Relaxed surfaces of Mg2FeRuP4O14 (P-1)

Miller indices refer to the conventional cell with roughly a = 7.0 Å, b = 8.4 Å, c = 9.0 Å, alpha = 90.0°, beta = 113.0°, gamma = 89.1°. A slab's termination, or an adsorbate's site, needn't be the most stable one. Unless it was free, the lattice is the bulk crystal's, which may come from another functional.

A (001) slab (4 Fe, 8 Mg, 56 O, 16 P and 4 Ru atoms, net moment 0.1 μB), relaxed in RPBE with the first 72 atoms held:
88
Lattice="7.1802 0 0 0.139 8.5592 0 0 0 34.3389" pbc="T T F"
O 2.094 1.2 10.235
O 2.138 6.819 10.287
P 1.525 2.543 10.627
P 0.648 6.905 10.726
O 0.058 2.449 11.126
O 7.267 5.537 11.083
Ru 5.853 4.075 11.466
O 4.224 5.425 11.639
O 0.439 7.997 11.803
Mg 6.03 0.923 11.857
O 2.32 3.115 11.938
O 4.567 7.942 12.002
O 4.756 2.525 12.41
P 4.174 6.59 12.643
P 3.346 2.669 13.082
O 2.764 6.734 13.315
O 2.953 1.318 13.723
O 5.2 6.144 13.787
O 7.081 1.263 13.921
Mg 1.49 8.336 13.868
O 3.296 3.834 14.086
Ru 1.667 5.184 14.259
O 0.253 3.722 14.642
O 0.282 6.811 14.599
P 6.872 2.354 14.999
P 5.995 6.716 15.098
O 5.382 2.44 15.438
O 5.426 8.059 15.49
Mg 3.914 0.947 15.599
O 2.5 8.158 15.824
O 5.821 5.607 16.162
O 0.465 1.797 16.333
Fe 4.261 4.135 16.296
O 2.874 5.682 16.425
O 2.927 2.405 16.718
P 2.434 7.075 16.922
P 1.546 2.359 17.417
O 1.054 7.029 17.62
O 1.106 3.752 17.914
Fe 6.899 5.299 18.043
O 3.515 7.637 18.006
O 5.34 3.827 18.177
O 1.48 1.276 18.515
Mg 7.246 8.487 18.74
O 5.734 1.375 18.849
O 5.778 6.994 18.901
P 5.165 2.718 19.241
P 4.289 7.08 19.34
O 3.698 2.624 19.74
O 3.727 5.712 19.697
Ru 2.313 4.25 20.08
O 0.684 5.601 20.253
O 4.079 8.172 20.417
Mg 2.49 1.098 20.471
O 5.961 3.29 20.552
O 1.028 8.117 20.616
O 1.216 2.7 21.024
P 0.635 6.765 21.257
P 6.986 2.844 21.696
O 6.404 6.909 21.929
O 6.593 1.493 22.337
O 1.66 6.319 22.401
O 3.541 1.438 22.535
Mg 5.131 8.511 22.482
O 6.937 4.009 22.7
Ru 5.307 5.359 22.873
O 3.922 6.986 23.213
O 3.893 3.897 23.256
P 3.332 2.529 23.613
P 2.455 6.891 23.712
O 1.843 2.615 24.052
O 1.887 8.234 24.104
O 5.821 8.053 7.289
P 5.687 7.817 8.737
O 4.546 6.712 9.124
O 7.134 7.301 9.331
O 1.91 3.69 9.647
O 5.186 0.456 9.702
Fe 3.322 5.196 9.666
Mg 3.505 8.301 10.161
Mg 0.476 1.133 24.178
O 5.835 0.419 24.637
Fe 0.658 4.238 24.673
O 2.07 5.744 24.692
O 4.026 2.133 25.008
O 6.614 2.723 25.215
P 5.473 1.617 25.602
O 5.339 1.381 27.05

A (001) slab with H added as an adsorbate (4 Fe, 1 H, 8 Mg, 56 O, 16 P and 4 Ru atoms, net moment 1.1 μB), relaxed in RPBE with the first 78 atoms held:
89
Lattice="7.1802 0 0 0.139 8.5592 0 0 0 34.3389" pbc="T T F"
O 5.821 8.053 6.039
P 5.687 7.817 7.487
O 4.546 6.712 7.874
O 7.134 7.301 8.081
O 1.91 3.69 8.397
Fe 3.322 5.196 8.416
O 5.186 0.456 8.452
Mg 3.505 8.301 8.911
O 2.094 1.2 8.985
O 2.138 6.819 9.037
P 1.525 2.543 9.377
P 0.648 6.905 9.476
O 7.267 5.537 9.833
O 0.058 2.449 9.876
Ru 5.853 4.075 10.216
O 4.224 5.425 10.389
Mg 6.03 0.923 10.607
O 0.439 7.997 10.553
O 2.32 3.115 10.688
O 4.567 7.942 10.752
O 4.756 2.525 11.16
P 4.174 6.59 11.393
P 3.346 2.669 11.832
O 2.764 6.734 12.065
O 2.953 1.318 12.473
O 5.2 6.144 12.537
Mg 1.49 8.336 12.618
O 7.081 1.263 12.671
O 3.296 3.834 12.836
Ru 1.667 5.184 13.009
O 0.282 6.811 13.349
O 0.253 3.722 13.392
P 6.872 2.354 13.749
P 5.995 6.716 13.848
O 5.382 2.44 14.188
O 5.426 8.059 14.24
Mg 3.914 0.947 14.349
O 2.5 8.158 14.574
O 5.821 5.607 14.912
Fe 4.261 4.135 15.046
O 0.465 1.797 15.083
O 2.874 5.682 15.175
O 2.927 2.405 15.468
P 2.434 7.075 15.672
P 1.546 2.359 16.167
O 1.054 7.029 16.37
O 1.106 3.752 16.664
Fe 6.899 5.299 16.793
O 3.515 7.637 16.756
O 5.34 3.827 16.927
O 1.48 1.276 17.265
Mg 7.246 8.487 17.49
O 5.734 1.375 17.599
O 5.778 6.994 17.651
P 5.165 2.718 17.991
P 4.289 7.08 18.09
O 3.727 5.712 18.447
O 3.698 2.624 18.49
Ru 2.313 4.25 18.83
O 0.684 5.601 19.003
Mg 2.49 1.098 19.221
O 4.079 8.172 19.167
O 5.961 3.29 19.302
O 1.028 8.117 19.366
O 1.216 2.7 19.774
P 0.635 6.765 20.007
P 6.986 2.844 20.446
O 6.404 6.909 20.679
O 6.593 1.493 21.087
O 1.66 6.319 21.151
Mg 5.131 8.511 21.232
O 3.541 1.438 21.285
O 6.937 4.009 21.45
Ru 5.307 5.359 21.623
O 3.893 3.897 22.006
O 3.922 6.986 21.963
P 3.332 2.529 22.363
P 2.455 6.891 22.462
O 1.845 2.645 22.71
Mg 0.483 1.209 22.957
O 1.817 8.147 22.956
H 2.712 4.9 23.209
O 5.791 0.306 23.279
Fe 6.373 4.398 23.425
O 2.27 5.729 23.52
O 3.97 2.058 23.766
O 6.451 2.546 24.095
P 5.349 1.377 24.341
O 5.157 0.97 25.744

A (001) slab with H added as an adsorbate (4 Fe, 1 H, 8 Mg, 56 O, 16 P and 4 Ru atoms, net moment 1.1 μB), relaxed in RPBE with the first 78 atoms held:
89
Lattice="7.1802 0 0 0.139 8.5592 0 0 0 34.3389" pbc="T T F"
O 5.821 8.053 6.039
P 5.687 7.817 7.487
O 4.546 6.712 7.874
O 7.134 7.301 8.081
O 1.91 3.69 8.397
Fe 3.322 5.196 8.416
O 5.186 0.456 8.452
Mg 3.505 8.301 8.911
O 2.094 1.2 8.985
O 2.138 6.819 9.037
P 1.525 2.543 9.377
P 0.648 6.905 9.476
O 7.267 5.537 9.833
O 0.058 2.449 9.876
Ru 5.853 4.075 10.216
O 4.224 5.425 10.389
Mg 6.03 0.923 10.607
O 0.439 7.997 10.553
O 2.32 3.115 10.688
O 4.567 7.942 10.752
O 4.756 2.525 11.16
P 4.174 6.59 11.393
P 3.346 2.669 11.832
O 2.764 6.734 12.065
O 2.953 1.318 12.473
O 5.2 6.144 12.537
Mg 1.49 8.336 12.618
O 7.081 1.263 12.671
O 3.296 3.834 12.836
Ru 1.667 5.184 13.009
O 0.282 6.811 13.349
O 0.253 3.722 13.392
P 6.872 2.354 13.749
P 5.995 6.716 13.848
O 5.382 2.44 14.188
O 5.426 8.059 14.24
Mg 3.914 0.947 14.349
O 2.5 8.158 14.574
O 5.821 5.607 14.912
Fe 4.261 4.135 15.046
O 0.465 1.797 15.083
O 2.874 5.682 15.175
O 2.927 2.405 15.468
P 2.434 7.075 15.672
P 1.546 2.359 16.167
O 1.054 7.029 16.37
O 1.106 3.752 16.664
Fe 6.899 5.299 16.793
O 3.515 7.637 16.756
O 5.34 3.827 16.927
O 1.48 1.276 17.265
Mg 7.246 8.487 17.49
O 5.734 1.375 17.599
O 5.778 6.994 17.651
P 5.165 2.718 17.991
P 4.289 7.08 18.09
O 3.727 5.712 18.447
O 3.698 2.624 18.49
Ru 2.313 4.25 18.83
O 0.684 5.601 19.003
Mg 2.49 1.098 19.221
O 4.079 8.172 19.167
O 5.961 3.29 19.302
O 1.028 8.117 19.366
O 1.216 2.7 19.774
P 0.635 6.765 20.007
P 6.986 2.844 20.446
O 6.404 6.909 20.679
O 6.593 1.493 21.087
O 1.66 6.319 21.151
Mg 5.131 8.511 21.232
O 3.541 1.438 21.285
O 6.937 4.009 21.45
Ru 5.307 5.359 21.623
O 3.893 3.897 22.006
O 3.922 6.986 21.963
P 3.332 2.529 22.363
P 2.455 6.891 22.462
O 1.845 2.616 22.708
Mg 0.482 1.211 22.947
O 1.84 8.169 22.946
O 5.79 0.267 23.255
Fe 6.23 4.3 23.408
O 2.245 5.717 23.52
O 3.983 2.044 23.765
O 6.459 2.473 24.149
P 5.336 1.317 24.334
H 2.354 6.061 24.427
O 5.106 0.856 25.718

A (001) slab with H added as an adsorbate (4 Fe, 1 H, 8 Mg, 56 O, 16 P and 4 Ru atoms, net moment 1.2 μB), relaxed in RPBE with the first 78 atoms held:
89
Lattice="7.1802 0 0 0.139 8.5592 0 0 0 34.3389" pbc="T T F"
O 5.821 8.053 6.039
P 5.687 7.817 7.487
O 4.546 6.712 7.874
O 7.134 7.301 8.081
O 1.91 3.69 8.397
Fe 3.322 5.196 8.416
O 5.186 0.456 8.452
Mg 3.505 8.301 8.911
O 2.094 1.2 8.985
O 2.138 6.819 9.037
P 1.525 2.543 9.377
P 0.648 6.905 9.476
O 7.267 5.537 9.833
O 0.058 2.449 9.876
Ru 5.853 4.075 10.216
O 4.224 5.425 10.389
Mg 6.03 0.923 10.607
O 0.439 7.997 10.553
O 2.32 3.115 10.688
O 4.567 7.942 10.752
O 4.756 2.525 11.16
P 4.174 6.59 11.393
P 3.346 2.669 11.832
O 2.764 6.734 12.065
O 2.953 1.318 12.473
O 5.2 6.144 12.537
Mg 1.49 8.336 12.618
O 7.081 1.263 12.671
O 3.296 3.834 12.836
Ru 1.667 5.184 13.009
O 0.282 6.811 13.349
O 0.253 3.722 13.392
P 6.872 2.354 13.749
P 5.995 6.716 13.848
O 5.382 2.44 14.188
O 5.426 8.059 14.24
Mg 3.914 0.947 14.349
O 2.5 8.158 14.574
O 5.821 5.607 14.912
Fe 4.261 4.135 15.046
O 0.465 1.797 15.083
O 2.874 5.682 15.175
O 2.927 2.405 15.468
P 2.434 7.075 15.672
P 1.546 2.359 16.167
O 1.054 7.029 16.37
O 1.106 3.752 16.664
Fe 6.899 5.299 16.793
O 3.515 7.637 16.756
O 5.34 3.827 16.927
O 1.48 1.276 17.265
Mg 7.246 8.487 17.49
O 5.734 1.375 17.599
O 5.778 6.994 17.651
P 5.165 2.718 17.991
P 4.289 7.08 18.09
O 3.727 5.712 18.447
O 3.698 2.624 18.49
Ru 2.313 4.25 18.83
O 0.684 5.601 19.003
Mg 2.49 1.098 19.221
O 4.079 8.172 19.167
O 5.961 3.29 19.302
O 1.028 8.117 19.366
O 1.216 2.7 19.774
P 0.635 6.765 20.007
P 6.986 2.844 20.446
O 6.404 6.909 20.679
O 6.593 1.493 21.087
O 1.66 6.319 21.151
Mg 5.131 8.511 21.232
O 3.541 1.438 21.285
O 6.937 4.009 21.45
Ru 5.307 5.359 21.623
O 3.893 3.897 22.006
O 3.922 6.986 21.963
P 3.332 2.529 22.363
P 2.455 6.891 22.462
O 1.826 2.642 22.716
O 1.914 8.249 22.822
Mg 0.48 1.129 22.933
H 5.9 5.558 23.065
O 5.817 0.394 23.346
Fe 0.638 4.263 23.366
O 2.069 5.754 23.447
O 4.004 2.116 23.759
O 6.614 2.674 23.955
P 5.467 1.582 24.332
O 5.328 1.316 25.774

A (001) slab (4 Fe, 8 Mg, 56 O, 16 P and 4 Ru atoms, net moment 0.1 μB), relaxed in RPBE with the first 78 atoms held:
88
Lattice="7.1802 0 0 0.139 8.5592 0 0 0 34.3389" pbc="T T F"
O 5.821 8.053 6.039
P 5.687 7.817 7.487
O 4.546 6.712 7.874
O 7.134 7.301 8.081
O 1.91 3.69 8.397
Fe 3.322 5.196 8.416
O 5.186 0.456 8.452
Mg 3.505 8.301 8.911
O 2.094 1.2 8.985
O 2.138 6.819 9.037
P 1.525 2.543 9.377
P 0.648 6.905 9.476
O 7.267 5.537 9.833
O 0.058 2.449 9.876
Ru 5.853 4.075 10.216
O 4.224 5.425 10.389
Mg 6.03 0.923 10.607
O 0.439 7.997 10.553
O 2.32 3.115 10.688
O 4.567 7.942 10.752
O 4.756 2.525 11.16
P 4.174 6.59 11.393
P 3.346 2.669 11.832
O 2.764 6.734 12.065
O 2.953 1.318 12.473
O 5.2 6.144 12.537
Mg 1.49 8.336 12.618
O 7.081 1.263 12.671
O 3.296 3.834 12.836
Ru 1.667 5.184 13.009
O 0.282 6.811 13.349
O 0.253 3.722 13.392
P 6.872 2.354 13.749
P 5.995 6.716 13.848
O 5.382 2.44 14.188
O 5.426 8.059 14.24
Mg 3.914 0.947 14.349
O 2.5 8.158 14.574
O 5.821 5.607 14.912
Fe 4.261 4.135 15.046
O 0.465 1.797 15.083
O 2.874 5.682 15.175
O 2.927 2.405 15.468
P 2.434 7.075 15.672
P 1.546 2.359 16.167
O 1.054 7.029 16.37
O 1.106 3.752 16.664
Fe 6.899 5.299 16.793
O 3.515 7.637 16.756
O 5.34 3.827 16.927
O 1.48 1.276 17.265
Mg 7.246 8.487 17.49
O 5.734 1.375 17.599
O 5.778 6.994 17.651
P 5.165 2.718 17.991
P 4.289 7.08 18.09
O 3.727 5.712 18.447
O 3.698 2.624 18.49
Ru 2.313 4.25 18.83
O 0.684 5.601 19.003
Mg 2.49 1.098 19.221
O 4.079 8.172 19.167
O 5.961 3.29 19.302
O 1.028 8.117 19.366
O 1.216 2.7 19.774
P 0.635 6.765 20.007
P 6.986 2.844 20.446
O 6.404 6.909 20.679
O 6.593 1.493 21.087
O 1.66 6.319 21.151
Mg 5.131 8.511 21.232
O 3.541 1.438 21.285
O 6.937 4.009 21.45
Ru 5.307 5.359 21.623
O 3.893 3.897 22.006
O 3.922 6.986 21.963
P 3.332 2.529 22.363
P 2.455 6.891 22.462
O 1.823 2.634 22.712
O 1.916 8.248 22.83
Mg 0.477 1.132 22.911
O 5.828 0.419 23.376
Fe 0.652 4.238 23.406
O 2.058 5.753 23.447
O 4.002 2.129 23.767
O 6.61 2.715 23.959
P 5.468 1.612 24.347
O 5.333 1.37 25.793
